Relaxed surfaces of Nb5Si3 (I4/mcm)

Miller indices refer to the conventional cell with roughly a = 6.6 Å, c = 11.9 Å. A slab's termination, or an adsorbate's site, needn't be the most stable one. Unless it was free, the lattice is the bulk crystal's, which may come from another functional.

A (312) slab (60 Nb and 36 Si atoms), relaxed in r2SCAN:
96
Lattice="7.5486 0 0 3.6047 17.3691 0 0 0 26.7119" pbc="T T F"
Si 6.99 9.769 7.613
Nb 9.131 8.404 7.701
Nb 8.609 5.622 7.911
Si 7.254 14.719 7.855
Si 1.397 0.28 8.313
Si 6.196 4.683 8.278
Nb 9.333 11.134 8.419
Nb 6.543 12.262 8.368
Nb 4.711 15.013 8.355
Nb 7.796 2.657 8.508
Si 3.858 7.515 8.615
Nb 6.534 7.264 8.803
Nb 4.722 10.119 8.944
Si 4.068 12.662 9.297
Nb 9.302 14.145 9.374
Nb 7.378 16.866 9.417
Nb 4.747 2.728 9.51
Si 2.367 4.021 9.515
Nb 10.233 17.15 9.59
Si 2.525 9.165 9.929
Nb 1.812 6.685 10.245
Nb 7.501 9.523 10.242
Nb 4.636 5.557 10.254
Si 7.992 12.134 10.381
Nb 6.477 14.276 10.405
Si 5.032 16.449 10.418
Nb 1.853 1.652 10.652
Nb 7.489 4.564 10.669
Si 6.85 2.015 10.807
Nb 4.616 8.441 11.296
Nb 2.737 11.364 11.308
Si 6.983 7.137 11.434
Si 8.81 15.819 11.406
Nb 5.578 11.584 11.467
Nb 3.64 14.453 11.469
Si 5.355 3.607 11.85
Nb 4.708 1.054 12.063
Nb 2.788 3.941 12.149
Si 3.279 6.501 12.334
Nb 1.828 8.691 12.411
Si 7.938 10.849 12.43
Nb 11.129 17.366 12.354
Nb 8.357 13.434 12.623
Nb 6.415 16.332 12.607
Si 5.783 13.78 12.852
Nb 7.489 2.875 13.253
Nb 5.581 5.752 13.262
Si 2.329 1.557 13.356
Nb 8.445 6.026 13.45
Si 4.149 10.222 13.356
Nb 6.538 8.904 13.459
Si 4.3 15.368 13.86
Nb 3.668 12.815 14.105
Nb 9.274 15.714 14.089
Si 6.088 0.929 14.282
Nb 4.65 3.087 14.301
Si 3.199 5.278 14.378
Nb 6.502 11.781 14.357
Nb 3.69 7.837 14.563
Nb 9.319 10.724 14.649
Si 8.672 8.172 14.862
Nb 0.9 0.194 15.244
Nb 6.443 14.695 15.243
Si 7.043 4.641 15.278
Si 8.821 13.328 15.306
Nb 3.741 0.414 15.404
Nb 1.861 3.337 15.416
Si 7.176 9.763 15.905
Nb 6.538 7.214 16.042
Nb 4.625 10.126 16.06
Si 5.05 12.699 16.294
Nb 3.605 14.871 16.307
Si 9.64 17.014 16.331
Nb 6.526 2.255 16.47
Nb 4.666 5.093 16.467
Nb 1.842 6.221 16.458
Si 3.952 2.613 16.783
Nb 7.399 11.997 17.122
Si 4.111 7.757 17.197
Nb 9.279 9.05 17.202
Nb 2.705 12.281 17.295
Nb 8.329 15.002 17.338
Si 6.015 16.485 17.415
Nb 1.756 1.659 17.767
Nb 7.493 4.515 17.909
Si 2.619 4.263 18.097
Nb 6.23 9.121 18.204
Nb 4.693 0.644 18.293
Nb 3.54 16.886 18.344
Si 7.83 7.095 18.434
Si 5.081 11.499 18.399
Nb 5.372 14.134 18.357
Nb 5.417 6.156 18.801
Si 10.377 14.428 18.857
Nb 4.896 3.374 19.011
Si 7.037 2.009 19.099

A (314) slab (60 Nb and 36 Si atoms), relaxed in r2SCAN with the first 35 atoms held:
96
Lattice="7.5486 0 0 -1.8024 20.0186 0 0 0 25.0059" pbc="T T F"
Si 1.437 3.953 10.795
Nb 4.744 7.668 10.801
Nb 5.701 11.005 10.803
Nb 0 0 11.208
Si 5.211 5.005 11.208
Si 2.176 7.517 11.183
Nb 2.873 10.009 11.208
Si 3.57 12.502 11.234
Si 0.535 15.014 11.208
Nb 0.046 9.013 11.614
Nb 1.002 12.351 11.616
Si 4.31 16.066 11.622
Nb 5.701 13.891 11.938
Nb -0.892 17.228 11.94
Nb 4.721 0.452 12.184
Nb 1.962 17.133 12.182
Nb 1.871 1.992 12.506
Nb 2.827 5.329 12.508
Si 4.31 18.296 12.5
Si 6.851 1.841 12.889
Nb 0 4.334 12.914
Si 0.697 6.826 12.939
Si 5.211 9.338 12.914
Nb 2.873 14.343 12.914
Si 0.535 19.348 12.914
Nb 4.721 3.338 13.32
Nb 5.678 6.675 13.322
Si 1.437 10.39 13.328
Nb 2.827 8.215 13.643
Nb 3.784 11.553 13.646
Nb -0.911 11.458 13.887
Nb 0.046 14.795 13.889
Si 1.437 12.62 14.205
Nb 4.744 16.335 14.211
Nb 5.701 19.672 14.213
Si 3.558 3.852 7.634
Si 0.298 18.912 7.634
Nb 2.841 18.961 7.638
Nb 5.734 2.435 7.75
Nb 3 1.33 7.826
Si 0.537 6.334 7.962
Nb 5.997 11.248 7.965
Si 3.388 16.409 8.041
Si 4.303 7.383 8.091
Nb 0.9 3.723 8.265
Nb 7.486 0.4 8.359
Nb 5.672 5.226 8.583
Nb 6.631 8.446 8.801
Si 4.278 9.636 8.849
Nb 1.951 8.419 8.903
Nb 2.83 11.736 8.954
Si 4.989 13.196 9.205
Nb 1.025 16.771 9.197
Nb 0.055 13.284 9.256
Nb 2.813 5.689 9.379
Si -1.154 18.147 9.387
Si 0.492 10.631 9.468
Nb 5.697 15.678 9.454
Si 5.146 0.684 9.58
Si 1.462 1.736 9.866
Nb 2.903 14.692 9.959
Nb 3.842 18.1 9.992
Nb 3.776 2.912 10.209
Nb 0.988 19.545 10.234
Nb 6.627 2.809 10.494
Nb -0.002 6.12 10.55
Si 2.384 3.658 14.549
Si 5.233 13.674 14.529
Si 5.361 1.211 14.639
Si 2.124 16.176 14.607
Nb 0.041 8.661 14.735
Nb 2.87 18.686 14.67
Nb 2.804 0.959 15.046
Nb 0.056 17.702 15.142
Nb 0.944 5.889 15.234
Nb 0.045 2.519 15.329
Si 6.147 4.712 15.274
Nb 3.774 5.841 15.457
Nb 4.754 9.112 15.556
Nb 2.909 14.027 15.784
Nb 1.948 10.634 15.86
Si 6.135 6.947 16.038
Si 2.322 8.001 16.199
Nb 4.505 3.01 16.305
Nb -0.116 13.015 16.271
Si 5.232 18.048 16.338
Nb 4.721 11.942 16.413
Si -0.698 10.493 16.475
Nb 5.595 15.306 16.54
Si 0.712 15.473 16.548
Nb 5.553 0.165 16.876
Nb 0.878 0.312 16.889
Nb 2.984 16.907 16.874
Nb 1.932 3.336 17.033
Si 1.411 18.994 17.002
Si 3.227 1.255 17.775

A (314) slab (60 Nb and 36 Si atoms), relaxed in r2SCAN with the first 41 atoms held:
96
Lattice="7.5486 0 0 -1.8024 20.0186 0 0 0 25.4176" pbc="T T F"
Si 5.373 1.15 10.826
Si 2.338 3.663 10.801
Nb 0 8.667 10.801
Si 5.211 13.672 10.801
Si 2.176 16.184 10.776
Nb 2.873 18.677 10.801
Nb 2.805 1 11.208
Si 6.112 4.714 11.214
Nb 0.046 17.681 11.206
Nb -0.046 2.539 11.53
Nb 0.911 5.877 11.532
Nb 3.765 5.782 11.774
Nb 4.721 9.12 11.776
Si 6.112 6.945 12.092
Nb 1.871 10.659 12.098
Nb 2.827 13.997 12.1
Nb 4.676 2.992 12.506
Si 2.338 7.996 12.506
Si -0.697 10.508 12.481
Nb 0 13.001 12.506
Si 0.697 15.493 12.531
Si 5.211 18.006 12.506
Nb 4.721 12.005 12.912
Nb 5.678 15.343 12.914
Si 1.437 19.057 12.92
Nb 5.586 0.201 13.238
Nb 2.827 16.882 13.236
Nb 0.892 0.106 13.479
Nb 1.848 3.444 13.482
Si 3.239 1.269 13.797
Nb 6.546 4.983 13.803
Nb -0.046 8.321 13.805
Si 7.013 2.32 14.211
Si 3.978 4.833 14.186
Nb 4.676 7.325 14.211
Si 5.373 9.818 14.236
Si 2.338 12.33 14.211
Nb 0 17.334 14.211
Nb 1.848 6.329 14.617
Nb 2.805 9.667 14.619
Si 6.112 13.381 14.625
Si 0.593 15.099 7.543
Nb -1.554 19.945 7.561
Si 4.326 16.004 7.686
Nb 0.818 12.605 7.977
Nb 5.778 13.945 8.268
Nb -0.914 17.141 8.432
Si 4.273 18.302 8.391
Nb 4.632 0.415 8.523
Nb 1.963 17.128 8.505
Si 6.776 1.93 8.747
Nb 1.866 1.952 8.849
Nb 2.85 5.416 8.974
Si 0.711 6.877 8.967
Nb 2.825 14.323 8.993
Si 0.501 19.319 9.063
Nb 0.108 4.357 9.16
Si 5.243 9.333 9.238
Si 1.418 10.368 9.319
Nb 4.667 3.325 9.619
Nb 5.625 6.713 9.574
Nb 2.814 8.202 9.89
Nb 3.795 11.537 9.857
Nb -0.877 11.488 10.124
Nb -0.003 14.784 10.137
Nb 5.689 19.68 10.318
Si 1.485 12.6 10.394
Nb 4.719 16.362 10.371
Nb 0.001 11.209 14.866
Nb 0.925 14.531 14.925
Nb 3.759 14.43 15.203
Nb 4.761 17.797 15.159
Nb 4.67 2.685 15.394
Si 6.062 15.585 15.516
Nb 1.977 19.314 15.471
Nb 1.698 1.717 15.849
Si -0.505 6.708 15.923
Si 2.38 16.681 15.899
Si 2.52 4.161 16.138
Nb 4.726 11.641 16.05
Si -0.597 19.224 16.095
Nb 6.561 0.607 16.154
Nb -0.157 3.968 16.161
Nb 4.801 5.562 16.461
Si 3.23 7.627 16.532
Nb 5.585 8.897 16.51
Nb 0.916 8.952 16.58
Nb 1.889 12.098 16.836
Nb -0.017 16.896 17.028
Nb -0.957 13.6 17.137
Si 3.249 9.888 17.312
Si -0.541 10.997 17.455
Nb 4.529 16.037 17.524
Nb 1.713 14.769 17.614
Si 5.287 18.529 17.68
Si 3.993 13.515 17.787
